Relaxed structures: Fddd BaAu2P4(011) on Fd-3m Si(111)

1 cell of BaAu2P4(011) on 6 of Si(111), with [100] along [1-21]; the film is strained by +2.1% and −2.4% in the plane and +0.1% along its normal. The learned potential PET-MAD placed the film on the substrate, for up to three pairs of terminations. DFT then relaxed up to 6 Å on each side of the interface, with the rest of the substrate held and the rest of the film rigid, and the same atoms of each slab alone.

The strained slab of Fddd BaAu2P4(011) alone (24 Au, 12 Ba and 48 P atoms), relaxed in r2SCAN+rVV10:
84
Lattice="0 6.6516 0 -11.5209 0 0 0 0 38.4" pbc="T T F"
P -11.278 1.804 7.409
P -5.529 5.971 7.42
Au -4.115 1.169 7.696
Au -9.87 6.604 7.7
P -3.298 3.264 8.458
P -9.058 4.511 8.472
P -10.993 3.423 8.818
P -5.234 4.348 8.822
Ba -7.355 1.656 8.965
Ba -1.593 6.122 8.964
Au -10.609 1.509 10.187
Au -4.846 6.265 10.189
P -2.786 2.608 10.499
P -8.555 5.154 10.519
P -4.652 1.686 11.334
P -10.425 6.089 11.333
Au -8.454 3.072 11.682
Au -2.709 4.683 11.671
P -2.044 0.081 12.691
P -7.788 1.01 12.698
Ba -0.108 3.042 13.008
Ba -5.872 4.746 12.995
P -9.724 0.112 13.299
P -3.93 1.044 13.305
Au -3.323 3.071 14.347
Au -9.084 4.735 14.338
P -7.041 1.756 14.611
P -1.264 5.995 14.598
P -8.835 2.689 15.505
P -3.082 5.106 15.522
Au -1.031 1.385 15.774
Au -6.777 6.371 15.786
P -0.408 3.407 16.812
P -6.152 4.335 16.819
Ba -4.235 1.421 17.117
Ba -9.993 6.368 17.129
P -8.088 3.438 17.421
P -2.294 4.37 17.426
Au -7.447 1.409 18.459
Au -1.686 6.397 18.468
P -11.148 2.67 18.719
P -5.405 5.082 18.732
P -1.445 1.781 19.643
P -7.199 6.015 19.627
Au -5.141 3.046 19.907
Au -10.916 4.71 19.895
P -10.292 0.081 20.934
P -4.516 1.01 20.94
Ba -2.599 4.746 21.238
Ba -8.357 3.042 21.25
P -6.452 0.112 21.542
P -0.658 1.044 21.547
Au -0.05 3.071 22.59
Au -5.811 4.735 22.58
P -9.512 5.995 22.841
P -3.769 1.756 22.853
P -5.563 2.689 23.748
P -11.33 5.106 23.764
Au -9.28 1.385 24.017
Au -3.504 6.371 24.029
P -8.656 3.407 25.055
P -2.879 4.335 25.062
Ba -0.963 1.421 25.359
Ba -6.721 6.368 25.372
P -4.815 3.438 25.663
P -10.542 4.37 25.669
Au -4.153 1.381 26.693
Au -9.899 6.418 26.696
P -7.935 2.776 27.02
P -2.167 5.005 27.017
P -9.788 1.848 27.847
P -4.017 5.939 27.838
Au -1.984 2.953 28.183
Au -7.732 4.814 28.202
P -7.384 0.107 29.529
P -1.619 1.043 29.545
Ba -5.214 2.741 29.489
Ba -11 5.024 29.474
P -9.295 1.215 29.886
P -3.518 6.551 29.881
Au -8.442 3.289 30.682
Au -2.671 4.478 30.684
P -1.333 2.602 31.036
P -7.07 5.159 30.969
